Relaxed crystal structures

YBiCoS5 (Cmme), relaxed in r2SCAN+rVV10:
{"group": "Cmme", "cell": {"a": 5.894, "b": 6.584, "c": 18.404}, "sites": [["Y", "4g", 0, 0.25, 0.0913], ["Bi", "4g", 0, 0.25, 0.725], ["Co", "4g", 0, 0.25, 0.4542], ["S", "4a", 0.25, 0, 0], ["S", "4b", 0.25, 0, 0.5], ["S", "4g", 0, 0.25, 0.3393], ["S", "8l", 0.25, 0, 0.1878]]}

YBiCoS5 (Pmc21), relaxed in r2SCAN+rVV10:
{"group": "Pmc2_1", "cell": {"a": 3.691, "b": 7.781, "c": 10.621}, "sites": [["Co", "2a", 0, 0.763, 0], ["S", "2a", 0, 0.7391, 0.493], ["Y", "2b", 0.5, 0.8732, 0.3276], ["Bi", "2b", 0.5, 0.6208, 0.6716], ["S", "2b", 0.5, 0.9225, 0.0524], ["S", "2b", 0.5, 0.6001, 0.9542], ["S", "2a", 0, 0.656, 0.1977], ["S", "2a", 0, 0.866, 0.8008]]}

YBiCoS5 (P21), relaxed in r2SCAN+rVV10:
{"group": "P2_1", "cell": {"a": 5.439, "b": 5.428, "c": 22.524, "beta": 104}, "sites": [["Co", "2a", 0.0597, 0, 0.0644], ["Co", "2a", 0.5695, 0.5004, 0.0651], ["S", "2a", 0.4197, 0.1157, 0.0399], ["S", "2a", 0.1604, 0.6151, 0.0404], ["S", "2a", 0.7001, 0.883, 0.0911], ["S", "2a", 0.9818, 0.3804, 0.0912], ["S", "2a", 0.1986, 0.9025, 0.1849], ["S", "2a", 0.66, 0.4084, 0.1839], ["Y", "2a", 0.7189, 0.9054, 0.2207], ["Y", "2a", 0.2139, 0.4071, 0.2214], ["S", "2a", 0.5806, 0.1787, 0.3115], ["S", "2a", 1.0766, 0.6779, 0.311], ["Bi", "2a", 0.4606, -0.038, 0.4077], ["Bi", "2a", 0.9584, 0.4604, 0.4082], ["S", "2a", 0.9614, -0.0767, 0.4502], ["S", "2a", 0.4613, 0.4222, 0.4498]]}

YBiS3 (P21/m), no spin, relaxed in r2SCAN+rVV10:
{"group": "P2_1/m", "cell": {"a": 3.998, "b": 3.789, "c": 15.71, "beta": 89.86}, "sites": [["Y", "2e", 0.2513, 0.25, 0.1115], ["S", "2e", 0.7504, 0.75, 0.068], ["S", "2e", 0.205, 0.75, 0.2384], ["Bi", "2e", 0.6144, 0.75, 0.3716], ["S", "2e", 0.2219, 0.25, 0.4327]]}

YBiCoS5 (P21), relaxed in r2SCAN+rVV10:
{"group": "P2_1", "cell": {"a": 5.45, "b": 5.451, "c": 21.574, "beta": 90.37}, "sites": [["Co", "2a", -0.001, 0, 0.0667], ["Co", "2a", 0.5048, 0.4994, 0.0662], ["S", "2a", 0.3838, 0.1144, 0.0406], ["S", "2a", 0.118, 0.6149, 0.0404], ["S", "2a", 0.6144, 0.8815, 0.0914], ["S", "2a", 0.8913, 0.3833, 0.0917], ["S", "2a", 0.0482, 0.9337, 0.1818], ["S", "2a", 0.468, 0.4196, 0.182], ["Bi", "2a", 0.5225, 0.959, 0.2281], ["Bi", "2a", 0.0247, 0.4732, 0.2289], ["S", "2a", 0.7528, 0.1988, 0.3256], ["S", "2a", 0.258, 0.7017, 0.3245], ["Y", "2a", 0.996, 0.9414, 0.4175], ["Y", "2a", 0.4991, 0.4384, 0.4176], ["S", "2a", 0.4972, 0.9389, 0.4511], ["S", "2a", 1, 0.4414, 0.4509]]}

YBiCoS5 (Pmn21), relaxed in r2SCAN+rVV10:
{"group": "Pmn2_1", "cell": {"a": 7.574, "b": 7.677, "c": 10.709}, "sites": [["Co", "4b", 0.2756, 0.7625, 0], ["S", "4b", 0.2638, 0.7362, 0.4923], ["Y", "2a", 0, 0.8589, 0.3314], ["Y", "2a", 0.5, 0.8792, 0.3227], ["Bi", "2a", 0, 0.6314, 0.6549], ["Bi", "2a", 0.5, 0.6213, 0.6715], ["S", "2a", 0, 0.8929, 0.0428], ["S", "2a", 0, 0.6308, 0.9689], ["S", "2a", 0.5, 0.9346, 0.0533], ["S", "2a", 0.5, 0.5924, 0.9544], ["S", "4b", 0.2631, 0.6544, 0.1973], ["S", "4b", 0.2649, 0.8717, 0.801]]}

YBiCoS5 (P1), relaxed in r2SCAN+rVV10:
{"group": "P1", "cell": {"a": 3.822, "b": 3.85, "c": 12.124, "alpha": 80.8, "beta": 95.87, "gamma": 89.73}, "sites": [["S", "1a", 0, 0.5, 0.985], ["S", "1a", 0.2647, 0.2297, 0.1355], ["Y", "1a", 0.8507, 0.3382, 0.2948], ["S", "1a", 0.3802, 0.8039, 0.3566], ["S", "1a", 0.9413, 0.1949, 0.535], ["Bi", "1a", 0.4659, 0.5971, 0.6111], ["S", "1a", 0.5281, 0.0556, 0.787], ["Co", "1a", 1.0688, 0.0459, 0.8905]]}

YBiS3 (C2), no spin, relaxed in r2SCAN+rVV10:
{"group": "C2", "cell": {"a": 5.469, "b": 5.471, "c": 15.622, "beta": 90.35}, "sites": [["Y", "4c", 0.2491, 0, 0.3715], ["Bi", "4c", 0.2068, 0.544, 0.1337], ["S", "2a", 0, 0.7899, 0], ["S", "2b", 0, 0.7514, 0.5], ["S", "4c", 0.2382, 0.009, 0.1895], ["S", "4c", 0.248, 0.5002, 0.3244]]}

YBiCoS5 (P1), relaxed in r2SCAN+rVV10:
{"group": "P1", "cell": {"a": 5.481, "b": 5.479, "c": 53.327, "alpha": 87.68, "beta": 90.08, "gamma": 88.34}, "sites": [["Co", "1a", 0, 0, 0], ["Co", "1a", 0.5, 0.5, 0], ["Co", "1a", 0.5006, 0.98, 0.0522], ["Co", "1a", 0.0019, 0.4798, 0.0522], ["Co", "1a", 0.0004, 0.9577, 0.105], ["Co", "1a", 0.506, 0.4571, 0.1047], ["Co", "1a", 0.4994, 0.02, 0.9478], ["Co", "1a", -0.0019, 0.5202, 0.9478], ["Co", "1a", -0.0004, 0.0424, 0.895], ["Co", "1a", 0.494, 0.5429, 0.8953], ["S", "1a", 0.6113, 0.884, 0.0113], ["S", "1a", 0.8905, 0.3847, 0.0113], ["S", "1a", 0.3913, 0.3731, 0.0409], ["S", "1a", 0.1121, 0.8726, 0.041], ["S", "1a", 0.6116, 0.5856, 0.0634], ["S", "1a", 0.8905, 0.0862, 0.0635], ["S", "1a", 0.3865, 0.0756, 0.0941], ["S", "1a", 0.1172, 0.5751, 0.0942], ["S", "1a", 0.6153, 0.8359, 0.1149], ["S", "1a", 0.8938, 0.3395, 0.1152], ["S", "1a", 0.3887, 0.116, 0.9887], ["S", "1a", 0.1095, 0.6153, 0.9887], ["S", "1a", 0.6086, 0.6269, 0.9591], ["S", "1a", 0.8879, 0.1274, 0.959], ["S", "1a", 0.3884, 0.4144, 0.9366], ["S", "1a", 0.1095, 0.9139, 0.9365], ["S", "1a", 0.6135, 0.9245, 0.9059], ["S", "1a", 0.8828, 0.425, 0.9058], ["S", "1a", 0.3847, 0.1642, 0.8851], ["S", "1a", 0.1062, 0.6606, 0.8848], ["S", "1a", 0.0515, 0.8793, 0.1506], ["S", "1a", 0.4658, 0.3611, 0.1505], ["Bi", "1a", 0.525, 0.8994, 0.1696], ["Bi", "1a", 0.0272, 0.4165, 0.17], ["S", "1a", 0.749, 0.1228, 0.2087], ["S", "1a", 0.2559, 0.6267, 0.2084], ["Y", "1a", -0.0093, 0.8499, 0.246], ["Y", "1a", 0.4934, 0.347, 0.2461], ["S", "1a", 0.4916, 0.8425, 0.2592], ["S", "1a", -0.0063, 0.3445, 0.259], ["S", "1a", -0.0062, 0.8289, 0.299], ["S", "1a", 0.4947, 0.328, 0.2991], ["Y", "1a", 0.4951, 0.8237, 0.3122], ["Y", "1a", -0.0047, 0.3239, 0.3122], ["S", "1a", 0.2244, 0.0377, 0.3496], ["S", "1a", 0.7249, 0.5375, 0.3496], ["Bi", "1a", 0.9353, 0.7318, 0.389], ["Bi", "1a", 0.4353, 0.2318, 0.389], ["S", "1a", 0.4846, 0.7736, 0.4067], ["S", "1a", -0.0153, 0.2736, 0.4067], ["S", "1a", 0.012, 0.7842, 0.4468], ["S", "1a", 0.512, 0.2842, 0.4468], ["Bi", "1a", 0.5612, 0.8259, 0.4644], ["Bi", "1a", 0.0612, 0.3259, 0.4644], ["S", "1a", 0.7716, 0.0199, 0.5039], ["S", "1a", 0.2717, 0.5198, 0.5039], ["Y", "1a", 0.0012, 0.7338, 0.5412], ["Y", "1a", 0.5012, 0.2338, 0.5412], ["S", "1a", 0.5021, 0.7292, 0.5544], ["S", "1a", 0.0021, 0.2291, 0.5544], ["S", "1a", 0.0038, 0.7142, 0.5943], ["S", "1a", 0.5039, 0.2142, 0.5943], ["Y", "1a", 0.5045, 0.7095, 0.6074], ["Y", "1a", 0.0046, 0.2094, 0.6074], ["S", "1a", 0.2386, 0.9278, 0.6449], ["S", "1a", 0.7393, 0.4284, 0.6449], ["Bi", "1a", 0.9583, 0.6309, 0.6841], ["Bi", "1a", 0.4584, 0.1311, 0.6841], ["S", "1a", 0.4973, 0.6637, 0.7008], ["S", "1a", -0.0019, 0.1629, 0.7008], ["S", "1a", 0.5099, 0.1589, 0.7405], ["S", "1a", 0.0079, 0.657, 0.7407], ["Y", "1a", 0.0113, 0.1519, 0.754], ["Y", "1a", 0.5087, 0.6546, 0.754], ["S", "1a", 0.251, 0.8769, 0.7913], ["S", "1a", 0.7437, 0.3725, 0.7916], ["Bi", "1a", 0.4743, 0.1002, 0.8303], ["Bi", "1a", 0.9723, 0.5831, 0.83], ["S", "1a", 0.9486, 0.1205, 0.8494], ["S", "1a", 0.5339, 0.6388, 0.8494]]}

YBiCoS5 (P-1), relaxed in r2SCAN+rVV10:
{"group": "P-1", "cell": {"a": 8.998, "b": 6.895, "c": 5.885, "alpha": 106.87, "beta": 73.23, "gamma": 90.54}, "sites": [["Co", "2i", 0.0626, 0.0707, 0.2518], ["S", "2i", 0.1664, 0.8905, 0.4422], ["S", "2i", 0.0429, 0.7758, 0.9669], ["S", "2i", 0.3052, 0.0836, 0.9783], ["S", "2i", 0.127, 0.3697, 0.5171], ["S", "2i", 0.5142, 0.5025, 0.1724], ["Bi", "2i", 0.3946, 0.1546, 0.3672], ["Y", "2i", 0.179, 0.4942, 0.1074]]}

YBiS3 (C2/m), no spin, relaxed in r2SCAN+rVV10:
{"group": "C2/m", "cell": {"a": 16.845, "b": 5.556, "c": 5.558, "beta": 93.32}, "sites": [["Y", "2a", 0, 0, 0], ["Y", "2d", 0, 0.5, 0.5], ["Bi", "4i", 0.1854, 0, 0.618], ["S", "2b", 0, 0.5, 0], ["S", "2c", 0, 0, 0.5], ["S", "4i", 0.1592, 0, 0.0533], ["S", "4i", 0.3389, 0, 0.4811]]}

Y2CoS5 (Pnnm), relaxed in r2SCAN+rVV10:
{"group": "Pnnm", "cell": {"a": 7.521, "b": 10.501, "c": 7.52}, "sites": [["Y", "4g", 0.0953, 0.3308, 0], ["Y", "4g", 0.3855, 0.824, 0], ["Co", "4e", 0, 0, 0.2733], ["S", "4f", 0, 0.5, 0.2616], ["S", "4g", 0.1365, 0.0385, 0], ["S", "4g", 0.325, 0.5514, 0], ["S", "8h", 0.1171, 0.7984, 0.2613]]}

YBiCoS5 (P-1), relaxed in r2SCAN+rVV10:
{"group": "P-1", "cell": {"a": 5.458, "b": 5.5, "c": 21.501, "alpha": 86.36, "beta": 89.66, "gamma": 88.31}, "sites": [["Y", "2i", 0.0006, 0.272, 0.4179], ["Y", "2i", 0.4969, 0.2305, 0.5821], ["Bi", "2i", 0.032, 0.211, 0.7728], ["Bi", "2i", 0.4683, 0.2731, 0.2296], ["Co", "2i", 0.0053, 0.6964, 0.9338], ["Co", "2i", 0.4995, 0.1971, 0.9328], ["S", "2i", 0.0023, 0.7629, 0.4506], ["S", "2i", 0.0298, 0.3486, 0.1814], ["S", "2i", 0.1153, 0.0818, 0.9106], ["S", "2i", 0.1203, 0.6887, 0.0418], ["S", "2i", 0.2372, 0.029, 0.3245], ["S", "2i", 0.2561, 0.4667, 0.6749], ["S", "2i", 0.3785, 0.1893, 0.0414], ["S", "2i", 0.3927, 0.586, 0.9099], ["S", "2i", 0.4509, 0.8301, 0.1818], ["S", "2i", 0.5003, 0.7379, 0.5498]]}

YBiCoS5 (P-1), no spin, relaxed in r2SCAN+rVV10:
{"group": "P-1", "cell": {"a": 18.117, "b": 6.831, "c": 5.444, "alpha": 89.8, "beta": 92.65, "gamma": 98.66}, "sites": [["Y", "2i", 0.0965, 0.0791, 0.2643], ["Y", "2i", 0.0966, 0.498, 0.7648], ["Bi", "2i", 0.2858, 0.6493, 0.295], ["Bi", "2i", 0.2849, 1.0757, 0.8076], ["Co", "2i", 0.4983, 0.1295, 0.2455], ["Co", "2i", 0.5007, 0.3723, 0.7573], ["S", "2i", 0.0185, 0.7572, 0.0027], ["S", "2i", 0.0182, 0.7572, 0.5025], ["S", "2i", 0.1465, 0.1379, 0.7722], ["S", "2i", 0.1468, 0.4788, 0.272], ["S", "2i", 0.2487, 0.6885, 0.7866], ["S", "2i", 0.2482, 1.0077, 0.2921], ["S", "2i", 0.4356, 0.0947, 0.5864], ["S", "2i", 0.4294, 0.3525, 0.0852], ["S", "2i", 0.4347, 0.5958, 0.5843], ["S", "2i", 0.4321, 0.8543, 0.0833]]}
